Relaxed crystal structures

MgNb2O4 (Pnnm), relaxed in r2SCAN:
{"group": "Pnnm", "cell": {"a": 10.604, "b": 5.033, "c": 2.924}, "sites": [["Mg", "2a", 0, 0, 0], ["Nb", "4g", 0.2428, 0.354, 0], ["O", "4g", 0.1328, 0.7026, 0], ["O", "4g", 0.3801, 0.6664, 0]]}

NaNbO2 (P63/mmc), relaxed in r2SCAN:
{"group": "P6_3/mmc", "cell": {"a": 2.957, "c": 11.507}, "sites": [["Na", "2a", 0, 0, 0], ["Nb", "2d", "1/3", "2/3", 0.75], ["O", "4f", "1/3", "2/3", 0.1367]]}

ScNb3O6 (P6322), relaxed in r2SCAN:
{"group": "P6_322", "cell": {"a": 5.043, "c": 10.786}, "sites": [["Sc", "2c", "1/3", "2/3", 0.25], ["Nb", "6g", 0.3308, 0, 0], ["O", "12i", 0.3346, 0.3456, 0.1211]]}

YNb3O6 (P6322), relaxed in r2SCAN:
{"group": "P6_322", "cell": {"a": 5.052, "c": 11.545}, "sites": [["Y", "2c", "1/3", "2/3", 0.25], ["Nb", "6g", 0.3312, 0, 0], ["O", "12i", 0.3342, 0.3401, 0.1131]]}

CaNb2O4 (Pbcn), relaxed in r2SCAN:
{"group": "Pbcn", "cell": {"a": 11.839, "b": 5.844, "c": 5.091}, "sites": [["Ca", "4c", 0, 0.1867, 0.25], ["Nb", "8d", 0.2491, 0.1258, 0.5961], ["O", "8d", 0.1358, 0.119, 0.9291], ["O", "8d", 0.1435, 0.6212, 0.9295]]}

NaNbO2 (P-6m2), relaxed in r2SCAN:
{"group": "P-6m2", "cell": {"a": 2.953, "c": 5.8}, "sites": [["Na", "1a", 0, 0, 0], ["Nb", "1d", "1/3", "2/3", 0.5], ["O", "2i", "2/3", "1/3", 0.2752]]}

AlNb3O6 (P6322), relaxed in r2SCAN:
{"group": "P6_322", "cell": {"a": 5.019, "c": 10.05}, "sites": [["Al", "2c", "1/3", "2/3", 0.25], ["Nb", "6g", 0.3302, 0, 0], ["O", "12i", 0.3355, 0.3613, 0.1318]]}

LaNb3O6 (P6322), relaxed in r2SCAN:
{"group": "P6_322", "cell": {"a": 5.065, "c": 12.274}, "sites": [["La", "2c", "1/3", "2/3", 0.25], ["Nb", "6g", 0.3318, 0, 0], ["O", "12i", 0.3339, 0.3359, 0.1059]]}
